Relaxed structures from a DFT study of gaseous Al(O2CH)3; name: tris(formato)aluminium

They can include metastable forms and fragments. An ion may have rearranged or come apart. Learned potentials proposed many of the starting structures.

The neutral form of Al(O2CH)3 (1 Al, 3 C, 3 H and 6 O atoms, singlet), relaxed in ωB97X-D3(BJ):
13
pbc="F F F"
Al 0 0 0
O 1.572 0.865 -0.711
C 2.096 0.709 0.431
O 1.4 0.139 1.322
H 3.121 1.057 0.641
O -0.981 1.601 0.449
C -1.574 1.471 -0.662
O -1.25 0.485 -1.388
H -2.344 2.19 -0.987
O -1.12 -1.287 0.901
C -0.522 -2.18 0.232
O 0.381 -1.803 -0.572
H -0.778 -3.247 0.344

The cation of Al(O2CH)3 (1 Al, 3 C, 3 H and 6 O atoms, charge +1, doublet), relaxed in ωB97X-D3(BJ):
13
pbc="F F F"
Al 0.228 0.447 0.107
O 1.808 0.806 -0.775
C 2.296 1.146 0.362
O 1.507 1.047 1.349
H 3.334 1.499 0.465
O -1.062 0.174 -1.287
C -1.76 1.059 -0.692
O -1.252 1.535 0.376
H -2.737 1.395 -1.073
O 0.102 -1.301 0.717
C -0.568 -2.263 0.31
O -1.416 -2.269 -0.637
H -0.481 -3.274 0.777

The anion of Al(O2CH)3 (1 Al, 3 C, 3 H and 6 O atoms, charge -1, doublet), relaxed in ωB97X-D3(BJ):
13
pbc="F F F"
Al -0.156 -0.648 0.097
O 1.89 1.39 -1.111
C 1.906 1.189 0.088
O 1.208 0.302 0.74
H 2.569 1.782 0.76
O -1.176 0.388 -0.929
C -1.511 1.624 -0.686
O -1.359 2.227 0.359
H -1.99 2.113 -1.566
O -0.937 -1.708 1.296
C -0.538 -2.764 0.497
O 0.186 -2.263 -0.57
H -0.093 -3.632 1.024
